Relaxed crystal structures

Pb2TmSbO6 (C2/c), relaxed in r2SCANh:
{"group": "C2/c", "cell": {"a": 10.109, "b": 5.814, "c": 10.088, "beta": 108.77}, "sites": [["Pb", "8f", 0.1313, 0.2134, 0.6283], ["Tm", "4e", 0, 0.2537, 0.25], ["Sb", "4c", 0.25, 0.25, 0], ["O", "8f", 0.1025, 0.208, 0.0894], ["O", "8f", 0.1455, 0.0327, 0.8523], ["O", "8f", 0.1538, 0.4879, 0.3818]]}

Pb15Tm8GeSb8O48 (P1), relaxed in r2SCANh:
{"group": "P1", "cell": {"a": 11.608, "b": 11.66, "c": 11.636, "alpha": 60.32, "beta": 119.92, "gamma": 119.29}, "sites": [["Ge", "1a", 0.3507, 0.348, 0.8208], ["Pb", "1a", 0.6309, 0.1334, 0.1436], ["Pb", "1a", 0.1231, 0.1282, 0.6022], ["Pb", "1a", 0.8685, 0.3687, 0.3897], ["Pb", "1a", 0.3719, 0.3712, 0.3553], ["Pb", "1a", 0.6242, 0.1234, 0.6428], ["Pb", "1a", 0.1284, 0.1293, 0.1058], ["Pb", "1a", 0.874, 0.3714, 0.8952], ["Pb", "1a", 0.3693, 0.8621, 0.8616], ["Pb", "1a", 0.6297, 0.6322, 0.1434], ["Pb", "1a", 0.1296, 0.6373, 0.6046], ["Pb", "1a", 0.869, 0.8632, 0.3943], ["Pb", "1a", 0.3743, 0.8764, 0.3546], ["Pb", "1a", 0.6317, 0.6386, 0.643], ["Pb", "1a", 0.1289, 0.6287, 0.1028], ["Pb", "1a", 0.8653, 0.8604, 0.8968], ["Tm", "1a", 0.7493, 0.0019, 0.0006], ["Tm", "1a", 0.2469, -0.002, 0.9995], ["Tm", "1a", 0.7514, 0.0008, 0.5019], ["Tm", "1a", 0.2489, 0.0021, 0.4971], ["Tm", "1a", 0.7426, 0.4966, 0.0004], ["Tm", "1a", 0.2534, 0.4964, 0.9957], ["Tm", "1a", 0.7512, 0.4964, 0.5045], ["Tm", "1a", 0.2501, 0.5061, 0.493], ["Sb", "1a", 0.0003, 0.2477, 0.7527], ["Sb", "1a", 0.5002, 0.2483, 0.2517], ["Sb", "1a", 0.0003, 0.2519, 0.2488], ["Sb", "1a", 0.5003, 0.2501, 0.7501], ["Sb", "1a", 0.0004, 0.7483, 0.7503], ["Sb", "1a", 0.5002, 0.7493, 0.2494], ["Sb", "1a", -0.0012, 0.749, 0.2497], ["Sb", "1a", 0.4989, 0.7512, 0.7479], ["O", "1a", 0.9109, 0.3991, 0.1108], ["O", "1a", 0.0843, 0.0974, 0.8939], ["O", "1a", 0.5821, 0.0992, 0.8479], ["O", "1a", 0.4126, 0.3957, 0.1562], ["O", "1a", 0.1634, 0.3408, 0.6786], ["O", "1a", 0.8513, 0.1478, 0.3353], ["O", "1a", 0.3526, 0.1331, 0.132], ["O", "1a", 0.6461, 0.3466, 0.886], ["O", "1a", 0.6267, 0.3424, 0.1415], ["O", "1a", 0.3663, 0.1662, 0.8571], ["O", "1a", 0.8805, 0.1563, 0.1059], ["O", "1a", 0.112, 0.3425, 0.8936], ["O", "1a", 0.9212, 0.4009, 0.6099], ["O", "1a", 0.0873, 0.1034, 0.3856], ["O", "1a", 0.5897, 0.1004, 0.3523], ["O", "1a", 0.41, 0.3997, 0.6643], ["O", "1a", 0.1486, 0.3581, 0.162], ["O", "1a", 0.8477, 0.1479, 0.833], ["O", "1a", 0.3503, 0.1521, 0.6164], ["O", "1a", 0.6487, 0.3517, 0.3845], ["O", "1a", 0.6182, 0.3497, 0.6317], ["O", "1a", 0.3829, 0.1547, 0.3728], ["O", "1a", 0.8867, 0.1552, 0.6083], ["O", "1a", 0.1181, 0.346, 0.3937], ["O", "1a", 0.9066, 0.8948, 0.1111], ["O", "1a", 0.0958, 0.6051, 0.8883], ["O", "1a", 0.6045, 0.6198, 0.8464], ["O", "1a", 0.407, 0.894, 0.1497], ["O", "1a", 0.1466, 0.8572, 0.6609], ["O", "1a", 0.8521, 0.6447, 0.3381], ["O", "1a", 0.3561, 0.6431, 0.1195], ["O", "1a", 0.6447, 0.8631, 0.8732], ["O", "1a", 0.62, 0.8467, 0.1305], ["O", "1a", 0.3822, 0.6583, 0.8682], ["O", "1a", 0.8791, 0.6507, 0.1091], ["O", "1a", 0.1171, 0.8458, 0.8912], ["O", "1a", 0.9041, 0.8898, 0.6125], ["O", "1a", 0.0887, 0.6021, 0.3895], ["O", "1a", 0.5944, 0.6047, 0.3482], ["O", "1a", 0.4075, 0.8979, 0.6496], ["O", "1a", 0.1444, 0.8535, 0.1615], ["O", "1a", 0.8537, 0.6377, 0.8389], ["O", "1a", 0.3531, 0.648, 0.6168], ["O", "1a", 0.646, 0.8556, 0.3785], ["O", "1a", 0.616, 0.852, 0.6248], ["O", "1a", 0.3818, 0.6495, 0.3691], ["O", "1a", 0.886, 0.6523, 0.6079], ["O", "1a", 0.1173, 0.8468, 0.3913]]}

Pb15Tm8CdSb8O48 (P1), relaxed in r2SCANh:
{"group": "P1", "cell": {"a": 11.643, "b": 11.642, "c": 11.608, "alpha": 59.91, "beta": 120.09, "gamma": 119.55}, "sites": [["Cd", "1a", 0.3844, 0.3597, 0.8657], ["Pb", "1a", 0.6261, 0.1312, 0.1391], ["Pb", "1a", 0.1273, 0.1281, 0.6085], ["Pb", "1a", 0.872, 0.3718, 0.3894], ["Pb", "1a", 0.3751, 0.3715, 0.3596], ["Pb", "1a", 0.6278, 0.1335, 0.6387], ["Pb", "1a", 0.1286, 0.1307, 0.1078], ["Pb", "1a", 0.8727, 0.366, 0.8948], ["Pb", "1a", 0.3709, 0.8717, 0.8547], ["Pb", "1a", 0.6283, 0.632, 0.1403], ["Pb", "1a", 0.1298, 0.6313, 0.6088], ["Pb", "1a", 0.8697, 0.8724, 0.3929], ["Pb", "1a", 0.3697, 0.8614, 0.3665], ["Pb", "1a", 0.6255, 0.6267, 0.6369], ["Pb", "1a", 0.1281, 0.6292, 0.1085], ["Pb", "1a", 0.8743, 0.8727, 0.8921], ["Tm", "1a", 0.7505, -0.0019, 0.0018], ["Tm", "1a", 0.2519, 0.0024, 0.9982], ["Tm", "1a", 0.7484, 0.0007, 0.5026], ["Tm", "1a", 0.2504, 0.0001, 0.4972], ["Tm", "1a", 0.7475, 0.5011, -0.0023], ["Tm", "1a", 0.2476, 0.5001, 0.9988], ["Tm", "1a", 0.752, 0.5004, 0.5013], ["Tm", "1a", 0.2507, 0.4957, 0.5057], ["Sb", "1a", 0.0048, 0.2504, 0.7531], ["Sb", "1a", 0.499, 0.2538, 0.2454], ["Sb", "1a", -0.0013, 0.2495, 0.2514], ["Sb", "1a", 0.5011, 0.2497, 0.7492], ["Sb", "1a", -0.0018, 0.7509, 0.7501], ["Sb", "1a", 0.4994, 0.7505, 0.2508], ["Sb", "1a", 0.0004, 0.7491, 0.2502], ["Sb", "1a", 0.4961, 0.7444, 0.7513], ["O", "1a", 0.9063, 0.3951, 0.1113], ["O", "1a", 0.086, 0.0974, 0.8932], ["O", "1a", 0.5923, 0.1026, 0.8492], ["O", "1a", 0.4111, 0.4023, 0.1539], ["O", "1a", 0.1688, 0.3594, 0.6873], ["O", "1a", 0.8487, 0.1378, 0.3361], ["O", "1a", 0.3534, 0.171, 0.0953], ["O", "1a", 0.6494, 0.3581, 0.8758], ["O", "1a", 0.6183, 0.3517, 0.127], ["O", "1a", 0.3864, 0.1572, 0.8718], ["O", "1a", 0.8861, 0.1536, 0.1077], ["O", "1a", 0.1097, 0.3404, 0.9001], ["O", "1a", 0.9142, 0.397, 0.6101], ["O", "1a", 0.0906, 0.1035, 0.3914], ["O", "1a", 0.587, 0.1044, 0.3423], ["O", "1a", 0.4121, 0.3967, 0.644], ["O", "1a", 0.1481, 0.3605, 0.1667], ["O", "1a", 0.8491, 0.1402, 0.8327], ["O", "1a", 0.3552, 0.1388, 0.6242], ["O", "1a", 0.6453, 0.354, 0.3801], ["O", "1a", 0.6198, 0.3432, 0.629], ["O", "1a", 0.3773, 0.1501, 0.3628], ["O", "1a", 0.8951, 0.1585, 0.6063], ["O", "1a", 0.1095, 0.3433, 0.3965], ["O", "1a", 0.9128, 0.8981, 0.112], ["O", "1a", 0.084, 0.6008, 0.8909], ["O", "1a", 0.561, 0.5773, 0.8466], ["O", "1a", 0.4136, 0.9008, 0.1513], ["O", "1a", 0.1462, 0.852, 0.6627], ["O", "1a", 0.852, 0.6449, 0.3366], ["O", "1a", 0.3525, 0.6473, 0.1192], ["O", "1a", 0.6443, 0.8399, 0.8898], ["O", "1a", 0.6226, 0.8473, 0.1353], ["O", "1a", 0.37, 0.6506, 0.8624], ["O", "1a", 0.8811, 0.6543, 0.1064], ["O", "1a", 0.1184, 0.8491, 0.8908], ["O", "1a", 0.9133, 0.9024, 0.609], ["O", "1a", 0.0861, 0.5978, 0.3887], ["O", "1a", 0.5871, 0.6005, 0.3517], ["O", "1a", 0.4141, 0.899, 0.6545], ["O", "1a", 0.151, 0.8557, 0.1653], ["O", "1a", 0.8486, 0.6522, 0.8346], ["O", "1a", 0.3487, 0.659, 0.6049], ["O", "1a", 0.6461, 0.8509, 0.386], ["O", "1a", 0.6232, 0.841, 0.6397], ["O", "1a", 0.3776, 0.6529, 0.369], ["O", "1a", 0.8769, 0.6528, 0.6093], ["O", "1a", 0.1202, 0.8436, 0.394]]}

Pb15Tm8MgSb8O48 (P1), relaxed in r2SCANh:
{"group": "P1", "cell": {"a": 11.614, "b": 11.631, "c": 11.637, "alpha": 60.05, "beta": 120.03, "gamma": 119.81}, "sites": [["Mg", "1a", 0.3846, 0.3794, 0.8139], ["Pb", "1a", 0.6284, 0.1367, 0.1382], ["Pb", "1a", 0.1235, 0.1319, 0.6063], ["Pb", "1a", 0.8718, 0.3684, 0.3889], ["Pb", "1a", 0.3763, 0.3702, 0.3622], ["Pb", "1a", 0.6241, 0.1325, 0.6335], ["Pb", "1a", 0.1264, 0.1307, 0.1077], ["Pb", "1a", 0.876, 0.3666, 0.8958], ["Pb", "1a", 0.3677, 0.8699, 0.8529], ["Pb", "1a", 0.6328, 0.6283, 0.1458], ["Pb", "1a", 0.1333, 0.6309, 0.6101], ["Pb", "1a", 0.8674, 0.8777, 0.3876], ["Pb", "1a", 0.366, 0.8762, 0.351], ["Pb", "1a", 0.6336, 0.6275, 0.6379], ["Pb", "1a", 0.1317, 0.6288, 0.1078], ["Pb", "1a", 0.8735, 0.8754, 0.8912], ["Tm", "1a", 0.7503, -0.0012, -0.0005], ["Tm", "1a", 0.2558, 0.0067, 0.9962], ["Tm", "1a", 0.7506, -0.0017, 0.506], ["Tm", "1a", 0.2509, -0.0006, 0.4994], ["Tm", "1a", 0.7416, 0.5006, -0.004], ["Tm", "1a", 0.249, 0.4996, 0.9982], ["Tm", "1a", 0.7529, 0.5013, 0.5014], ["Tm", "1a", 0.2479, 0.5037, 0.4938], ["Sb", "1a", 0.0086, 0.2525, 0.7533], ["Sb", "1a", 0.4996, 0.2502, 0.2502], ["Sb", "1a", -0.0019, 0.25, 0.25], ["Sb", "1a", 0.501, 0.2513, 0.7484], ["Sb", "1a", -0.0006, 0.7508, 0.7506], ["Sb", "1a", 0.5005, 0.7513, 0.2492], ["Sb", "1a", -0.0005, 0.7496, 0.2486], ["Sb", "1a", 0.4958, 0.7425, 0.7501], ["O", "1a", 0.8927, 0.3853, 0.1122], ["O", "1a", 0.0968, 0.1056, 0.8964], ["O", "1a", 0.5982, 0.1099, 0.8536], ["O", "1a", 0.3974, 0.3865, 0.1525], ["O", "1a", 0.1769, 0.368, 0.6896], ["O", "1a", 0.8511, 0.1263, 0.339], ["O", "1a", 0.3523, 0.125, 0.1413], ["O", "1a", 0.6496, 0.3729, 0.8609], ["O", "1a", 0.6056, 0.3445, 0.1198], ["O", "1a", 0.392, 0.1804, 0.8743], ["O", "1a", 0.8911, 0.1523, 0.1083], ["O", "1a", 0.1031, 0.3432, 0.8971], ["O", "1a", 0.9108, 0.3929, 0.6086], ["O", "1a", 0.1004, 0.1124, 0.3886], ["O", "1a", 0.6037, 0.1134, 0.354], ["O", "1a", 0.4055, 0.3969, 0.6398], ["O", "1a", 0.1444, 0.373, 0.1619], ["O", "1a", 0.8516, 0.1324, 0.833], ["O", "1a", 0.353, 0.1285, 0.6376], ["O", "1a", 0.6474, 0.3694, 0.3673], ["O", "1a", 0.6092, 0.3419, 0.6187], ["O", "1a", 0.3962, 0.1545, 0.3854], ["O", "1a", 0.9059, 0.1587, 0.6085], ["O", "1a", 0.1021, 0.3441, 0.3943], ["O", "1a", 0.9185, 0.9034, 0.1117], ["O", "1a", 0.0812, 0.5982, 0.8891], ["O", "1a", 0.5477, 0.5679, 0.841], ["O", "1a", 0.4198, 0.9056, 0.1485], ["O", "1a", 0.1451, 0.8431, 0.6606], ["O", "1a", 0.8538, 0.6564, 0.3378], ["O", "1a", 0.3553, 0.6547, 0.1104], ["O", "1a", 0.6441, 0.8319, 0.8953], ["O", "1a", 0.6332, 0.8486, 0.1435], ["O", "1a", 0.3614, 0.6512, 0.8524], ["O", "1a", 0.8661, 0.6498, 0.1092], ["O", "1a", 0.1301, 0.8541, 0.8865], ["O", "1a", 0.9183, 0.9038, 0.6113], ["O", "1a", 0.0779, 0.594, 0.3854], ["O", "1a", 0.583, 0.5973, 0.3513], ["O", "1a", 0.4211, 0.9028, 0.6551], ["O", "1a", 0.1456, 0.8441, 0.1592], ["O", "1a", 0.8519, 0.6585, 0.8388], ["O", "1a", 0.3484, 0.6628, 0.5991], ["O", "1a", 0.6458, 0.8457, 0.3909], ["O", "1a", 0.6324, 0.8405, 0.6489], ["O", "1a", 0.3684, 0.652, 0.3555], ["O", "1a", 0.8683, 0.6478, 0.6146], ["O", "1a", 0.1315, 0.8503, 0.3873]]}

SrPb15Tm8Sb8O48 (P1), no spin, relaxed in r2SCANh:
{"group": "P1", "cell": {"a": 11.644, "b": 11.672, "c": 11.625, "alpha": 59.97, "beta": 120.04, "gamma": 119.5}, "sites": [["Sr", "1a", 0.375, 0.3734, 0.8728], ["Pb", "1a", 0.628, 0.1304, 0.1403], ["Pb", "1a", 0.1304, 0.1324, 0.6075], ["Pb", "1a", 0.8734, 0.3697, 0.3965], ["Pb", "1a", 0.3696, 0.3674, 0.3599], ["Pb", "1a", 0.6306, 0.1319, 0.6439], ["Pb", "1a", 0.1297, 0.132, 0.1054], ["Pb", "1a", 0.8679, 0.3684, 0.8936], ["Pb", "1a", 0.373, 0.8695, 0.8585], ["Pb", "1a", 0.6269, 0.6314, 0.1407], ["Pb", "1a", 0.1282, 0.6323, 0.6051], ["Pb", "1a", 0.8723, 0.8691, 0.3951], ["Pb", "1a", 0.3712, 0.8649, 0.3609], ["Pb", "1a", 0.6244, 0.6286, 0.6401], ["Pb", "1a", 0.1264, 0.6334, 0.1058], ["Pb", "1a", 0.874, 0.8698, 0.894], ["Tm", "1a", 0.7502, -0.0002, 0.0018], ["Tm", "1a", 0.2504, 0.0009, 0.9969], ["Tm", "1a", 0.7485, 0.0003, 0.5008], ["Tm", "1a", 0.2492, 0.0002, 0.4975], ["Tm", "1a", 0.7516, 0.5011, 0.0017], ["Tm", "1a", 0.2479, 0.5013, 0.9993], ["Tm", "1a", 0.7502, 0.5004, 0.5013], ["Tm", "1a", 0.2507, 0.4973, 0.5014], ["Sb", "1a", 0.0017, 0.2506, 0.7494], ["Sb", "1a", 0.499, 0.2509, 0.2478], ["Sb", "1a", -0.0007, 0.2493, 0.25], ["Sb", "1a", 0.4988, 0.2505, 0.7494], ["Sb", "1a", -0.001, 0.7505, 0.7493], ["Sb", "1a", 0.4998, 0.7503, 0.2499], ["Sb", "1a", 0.0002, 0.7501, 0.25], ["Sb", "1a", 0.4999, 0.7493, 0.7503], ["O", "1a", 0.9133, 0.3995, 0.1114], ["O", "1a", 0.0855, 0.0989, 0.8872], ["O", "1a", 0.587, 0.101, 0.8465], ["O", "1a", 0.412, 0.4007, 0.1452], ["O", "1a", 0.1447, 0.3493, 0.6589], ["O", "1a", 0.8528, 0.1492, 0.3382], ["O", "1a", 0.3502, 0.1553, 0.1084], ["O", "1a", 0.6482, 0.3525, 0.8825], ["O", "1a", 0.6126, 0.3474, 0.1227], ["O", "1a", 0.3794, 0.1515, 0.8672], ["O", "1a", 0.8758, 0.1527, 0.1083], ["O", "1a", 0.1337, 0.3488, 0.8905], ["O", "1a", 0.9134, 0.3995, 0.6114], ["O", "1a", 0.086, 0.0999, 0.388], ["O", "1a", 0.5852, 0.1019, 0.344], ["O", "1a", 0.4146, 0.4003, 0.6492], ["O", "1a", 0.1459, 0.3488, 0.1614], ["O", "1a", 0.8562, 0.1516, 0.8395], ["O", "1a", 0.3527, 0.1496, 0.6143], ["O", "1a", 0.6468, 0.354, 0.3793], ["O", "1a", 0.622, 0.3458, 0.633], ["O", "1a", 0.3766, 0.1544, 0.3635], ["O", "1a", 0.8755, 0.1525, 0.6086], ["O", "1a", 0.1238, 0.347, 0.3905], ["O", "1a", 0.9089, 0.8958, 0.1104], ["O", "1a", 0.0892, 0.604, 0.888], ["O", "1a", 0.5866, 0.5993, 0.8499], ["O", "1a", 0.4093, 0.897, 0.1519], ["O", "1a", 0.1471, 0.8573, 0.6623], ["O", "1a", 0.8529, 0.643, 0.3376], ["O", "1a", 0.3512, 0.6435, 0.1224], ["O", "1a", 0.6473, 0.8574, 0.8772], ["O", "1a", 0.6152, 0.8461, 0.127], ["O", "1a", 0.3833, 0.6497, 0.8729], ["O", "1a", 0.8847, 0.654, 0.1079], ["O", "1a", 0.1155, 0.8458, 0.8923], ["O", "1a", 0.9089, 0.8975, 0.6103], ["O", "1a", 0.0914, 0.6038, 0.3891], ["O", "1a", 0.5902, 0.6037, 0.3481], ["O", "1a", 0.4078, 0.8948, 0.6522], ["O", "1a", 0.1483, 0.8568, 0.1627], ["O", "1a", 0.8516, 0.6439, 0.837], ["O", "1a", 0.3514, 0.641, 0.6237], ["O", "1a", 0.6478, 0.8576, 0.3773], ["O", "1a", 0.6149, 0.8445, 0.6276], ["O", "1a", 0.384, 0.6551, 0.3727], ["O", "1a", 0.8821, 0.6544, 0.607], ["O", "1a", 0.1171, 0.8461, 0.3921]]}

Pb15Tm8SnSb8O48 (P1), relaxed in r2SCANh:
{"group": "P1", "cell": {"a": 11.629, "b": 11.655, "c": 11.634, "alpha": 60.26, "beta": 119.88, "gamma": 119.31}, "sites": [["Sn", "1a", 0.3605, 0.3611, 0.8385], ["Pb", "1a", 0.6305, 0.1332, 0.1434], ["Pb", "1a", 0.1255, 0.1301, 0.6034], ["Pb", "1a", 0.8691, 0.3681, 0.3921], ["Pb", "1a", 0.3722, 0.3698, 0.3572], ["Pb", "1a", 0.6256, 0.1279, 0.6417], ["Pb", "1a", 0.1277, 0.1295, 0.1056], ["Pb", "1a", 0.8745, 0.3705, 0.8952], ["Pb", "1a", 0.3705, 0.8647, 0.8607], ["Pb", "1a", 0.6294, 0.6319, 0.1428], ["Pb", "1a", 0.1287, 0.6342, 0.6048], ["Pb", "1a", 0.8707, 0.8661, 0.3946], ["Pb", "1a", 0.3735, 0.8757, 0.3543], ["Pb", "1a", 0.6309, 0.6353, 0.6432], ["Pb", "1a", 0.1296, 0.6293, 0.1038], ["Pb", "1a", 0.8678, 0.864, 0.8963], ["Tm", "1a", 0.7495, 0.0013, 0.0011], ["Tm", "1a", 0.2485, -0.0015, 0.9991], ["Tm", "1a", 0.7513, 0, 0.5025], ["Tm", "1a", 0.25, 0.0009, 0.4986], ["Tm", "1a", 0.7468, 0.4982, 0.0018], ["Tm", "1a", 0.2528, 0.4974, 0.9971], ["Tm", "1a", 0.7503, 0.4984, 0.5033], ["Tm", "1a", 0.2496, 0.5044, 0.4936], ["Sb", "1a", -0.0009, 0.2491, 0.751], ["Sb", "1a", 0.5007, 0.2487, 0.2521], ["Sb", "1a", 0.0006, 0.2511, 0.2496], ["Sb", "1a", 0.5003, 0.2503, 0.7506], ["Sb", "1a", 0.0008, 0.7491, 0.7505], ["Sb", "1a", 0.5004, 0.7496, 0.2499], ["Sb", "1a", -0.0005, 0.7499, 0.25], ["Sb", "1a", 0.5, 0.7507, 0.7494], ["O", "1a", 0.9109, 0.398, 0.1111], ["O", "1a", 0.0891, 0.1025, 0.8917], ["O", "1a", 0.5862, 0.1014, 0.848], ["O", "1a", 0.4117, 0.3955, 0.1565], ["O", "1a", 0.155, 0.35, 0.6708], ["O", "1a", 0.8522, 0.1462, 0.3363], ["O", "1a", 0.3537, 0.1349, 0.1308], ["O", "1a", 0.6464, 0.3512, 0.8833], ["O", "1a", 0.6255, 0.3437, 0.1393], ["O", "1a", 0.3749, 0.1608, 0.8648], ["O", "1a", 0.8829, 0.1553, 0.1071], ["O", "1a", 0.1103, 0.3444, 0.8927], ["O", "1a", 0.9148, 0.3992, 0.6102], ["O", "1a", 0.0892, 0.1034, 0.388], ["O", "1a", 0.5907, 0.1011, 0.3516], ["O", "1a", 0.4105, 0.3995, 0.6594], ["O", "1a", 0.1488, 0.3576, 0.1629], ["O", "1a", 0.8491, 0.1451, 0.8347], ["O", "1a", 0.3514, 0.1489, 0.6189], ["O", "1a", 0.6485, 0.3528, 0.3835], ["O", "1a", 0.6177, 0.3483, 0.6307], ["O", "1a", 0.3838, 0.154, 0.3737], ["O", "1a", 0.8849, 0.1548, 0.6079], ["O", "1a", 0.1177, 0.3461, 0.3933], ["O", "1a", 0.9097, 0.8974, 0.1111], ["O", "1a", 0.0929, 0.6032, 0.8893], ["O", "1a", 0.5989, 0.6125, 0.8469], ["O", "1a", 0.4094, 0.8958, 0.1517], ["O", "1a", 0.1479, 0.8551, 0.6626], ["O", "1a", 0.8521, 0.646, 0.3374], ["O", "1a", 0.3545, 0.6449, 0.119], ["O", "1a", 0.6468, 0.8582, 0.8778], ["O", "1a", 0.6197, 0.8463, 0.1307], ["O", "1a", 0.3827, 0.6579, 0.8697], ["O", "1a", 0.8799, 0.6529, 0.1084], ["O", "1a", 0.1188, 0.846, 0.8919], ["O", "1a", 0.9087, 0.8942, 0.612], ["O", "1a", 0.0888, 0.6026, 0.3895], ["O", "1a", 0.5915, 0.6032, 0.3475], ["O", "1a", 0.4099, 0.8978, 0.6512], ["O", "1a", 0.1459, 0.8543, 0.1621], ["O", "1a", 0.8539, 0.6419, 0.8385], ["O", "1a", 0.3533, 0.6442, 0.6211], ["O", "1a", 0.6473, 0.8547, 0.3798], ["O", "1a", 0.6175, 0.8493, 0.6277], ["O", "1a", 0.3818, 0.6514, 0.3692], ["O", "1a", 0.8845, 0.6532, 0.6082], ["O", "1a", 0.1179, 0.8469, 0.3919]]}

CaPb15Tm8Sb8O48 (P1), relaxed in r2SCANh:
{"group": "P1", "cell": {"a": 11.64, "b": 11.657, "c": 11.607, "alpha": 59.96, "beta": 120.03, "gamma": 119.47}, "sites": [["Ca", "1a", 0.3838, 0.3623, 0.8715], ["Pb", "1a", 0.6264, 0.1303, 0.1387], ["Pb", "1a", 0.1276, 0.13, 0.6077], ["Pb", "1a", 0.8735, 0.3702, 0.3937], ["Pb", "1a", 0.373, 0.3697, 0.3584], ["Pb", "1a", 0.6292, 0.1328, 0.642], ["Pb", "1a", 0.1298, 0.1328, 0.1059], ["Pb", "1a", 0.8704, 0.367, 0.8954], ["Pb", "1a", 0.372, 0.8712, 0.8558], ["Pb", "1a", 0.6287, 0.6313, 0.1418], ["Pb", "1a", 0.1302, 0.6312, 0.6076], ["Pb", "1a", 0.8706, 0.8706, 0.394], ["Pb", "1a", 0.3704, 0.8618, 0.3649], ["Pb", "1a", 0.6254, 0.6271, 0.6406], ["Pb", "1a", 0.128, 0.6307, 0.1076], ["Pb", "1a", 0.8747, 0.8727, 0.8931], ["Tm", "1a", 0.7515, -0.0012, 0.0024], ["Tm", "1a", 0.2516, 0.0002, 0.9988], ["Tm", "1a", 0.749, 0.0008, 0.5013], ["Tm", "1a", 0.2503, 0.0004, 0.4976], ["Tm", "1a", 0.7497, 0.5022, -0.0003], ["Tm", "1a", 0.2478, 0.5015, 0.9981], ["Tm", "1a", 0.7512, 0.5003, 0.5014], ["Tm", "1a", 0.2508, 0.496, 0.5042], ["Sb", "1a", 0.0048, 0.2508, 0.7512], ["Sb", "1a", 0.4984, 0.2525, 0.2455], ["Sb", "1a", -0.0007, 0.2495, 0.2509], ["Sb", "1a", 0.4999, 0.25, 0.75], ["Sb", "1a", -0.0012, 0.7505, 0.7497], ["Sb", "1a", 0.5001, 0.7503, 0.2505], ["Sb", "1a", 0.0007, 0.7493, 0.2508], ["Sb", "1a", 0.4991, 0.7476, 0.7507], ["O", "1a", 0.9079, 0.396, 0.111], ["O", "1a", 0.0876, 0.0984, 0.8906], ["O", "1a", 0.5921, 0.1034, 0.848], ["O", "1a", 0.4091, 0.4001, 0.1501], ["O", "1a", 0.1602, 0.3564, 0.6759], ["O", "1a", 0.8511, 0.1413, 0.337], ["O", "1a", 0.3496, 0.1605, 0.1035], ["O", "1a", 0.6492, 0.3571, 0.8778], ["O", "1a", 0.6059, 0.3496, 0.1148], ["O", "1a", 0.3861, 0.1556, 0.8737], ["O", "1a", 0.883, 0.1538, 0.1075], ["O", "1a", 0.1228, 0.3438, 0.8968], ["O", "1a", 0.9125, 0.3968, 0.6098], ["O", "1a", 0.0908, 0.1035, 0.3902], ["O", "1a", 0.5892, 0.1066, 0.3418], ["O", "1a", 0.4125, 0.3974, 0.6517], ["O", "1a", 0.1471, 0.3572, 0.164], ["O", "1a", 0.8536, 0.144, 0.8359], ["O", "1a", 0.3537, 0.142, 0.6226], ["O", "1a", 0.6467, 0.358, 0.3748], ["O", "1a", 0.6183, 0.3447, 0.6287], ["O", "1a", 0.38, 0.1531, 0.366], ["O", "1a", 0.8892, 0.1565, 0.6064], ["O", "1a", 0.1141, 0.3448, 0.3943], ["O", "1a", 0.9128, 0.8977, 0.1112], ["O", "1a", 0.0855, 0.6014, 0.8894], ["O", "1a", 0.5734, 0.5886, 0.8457], ["O", "1a", 0.4137, 0.8999, 0.152], ["O", "1a", 0.1472, 0.8531, 0.6628], ["O", "1a", 0.8527, 0.6467, 0.3373], ["O", "1a", 0.3523, 0.6471, 0.1193], ["O", "1a", 0.6465, 0.8476, 0.8853], ["O", "1a", 0.6211, 0.8468, 0.1328], ["O", "1a", 0.3757, 0.6497, 0.8657], ["O", "1a", 0.8815, 0.6532, 0.1084], ["O", "1a", 0.1183, 0.8469, 0.8919], ["O", "1a", 0.9126, 0.9007, 0.6098], ["O", "1a", 0.087, 0.5987, 0.3903], ["O", "1a", 0.5878, 0.6011, 0.3492], ["O", "1a", 0.4133, 0.8989, 0.6544], ["O", "1a", 0.1502, 0.8524, 0.1653], ["O", "1a", 0.8503, 0.6491, 0.8358], ["O", "1a", 0.3507, 0.6547, 0.6101], ["O", "1a", 0.6474, 0.8528, 0.3831], ["O", "1a", 0.6212, 0.8451, 0.6343], ["O", "1a", 0.3796, 0.6538, 0.3696], ["O", "1a", 0.8789, 0.6537, 0.608], ["O", "1a", 0.1213, 0.8447, 0.3938]]}

Pb16Tm7LuSb8O48 (C2), relaxed in r2SCANh:
{"group": "C2", "cell": {"a": 20.177, "b": 11.631, "c": 11.757, "beta": 125.51}, "sites": [["Pb", "4c", 0.1235, 0, 0.8686], ["Pb", "4c", 0.1235, 0.4633, 0.3686], ["Pb", "4c", 0.1235, 0.5002, 0.8686], ["Pb", "4c", 0.1236, 0.9633, 0.3687], ["Pb", "4c", 0.1265, 0.7133, 0.1314], ["Pb", "4c", 0.1264, 0.7502, 0.6313], ["Pb", "4c", 0.1265, 0.2132, 0.1315], ["Pb", "4c", 0.1265, 0.2502, 0.6314], ["Tm", "2a", 0, 0.4798, 0], ["Tm", "2a", 0, 0.9797, 0], ["Tm", "2b", 0, 0.4837, 0.5], ["Tm", "4c", 0.25, 0.2336, 0], ["Tm", "4c", 0.2499, 0.7298, 0.5], ["Lu", "2b", 0, 0.984, 0.5], ["Sb", "4c", 0, 0.2318, 0.25], ["Sb", "4c", 0, 0.7318, 0.75], ["Sb", "4c", 0.25, 0.4818, 0.25], ["Sb", "4c", 0.25, 0.4817, 0.75], ["O", "4c", 0.0112, 0.1006, 0.654], ["O", "4c", 0.0112, 0.3628, 0.1539], ["O", "4c", 0.0111, 0.6007, 0.6538], ["O", "4c", 0.011, 0.8628, 0.1538], ["O", "4c", 0.0215, 0.123, 0.1455], ["O", "4c", 0.0215, 0.3404, 0.6454], ["O", "4c", 0.0216, 0.623, 0.1455], ["O", "4c", 0.0219, 0.8404, 0.6457], ["O", "4c", 0.1183, 0.2109, 0.8976], ["O", "4c", 0.1184, 0.2525, 0.3976], ["O", "4c", 0.1184, 0.7107, 0.8977], ["O", "4c", 0.1183, 0.7528, 0.3975], ["O", "4c", 0.1316, 0.0026, 0.1025], ["O", "4c", 0.1316, 0.4609, 0.6024], ["O", "4c", 0.1317, 0.5027, 0.1024], ["O", "4c", 0.1316, 0.9607, 0.602], ["O", "4c", 0.2282, 0.0905, 0.8542], ["O", "4c", 0.2284, 0.373, 0.3544], ["O", "4c", 0.2285, 0.5904, 0.8546], ["O", "4c", 0.2285, 0.873, 0.3546], ["O", "4c", 0.2388, 0.1127, 0.3462], ["O", "4c", 0.2389, 0.3507, 0.8462], ["O", "4c", 0.2389, 0.6127, 0.3463], ["O", "4c", 0.2388, 0.8508, 0.8462]]}
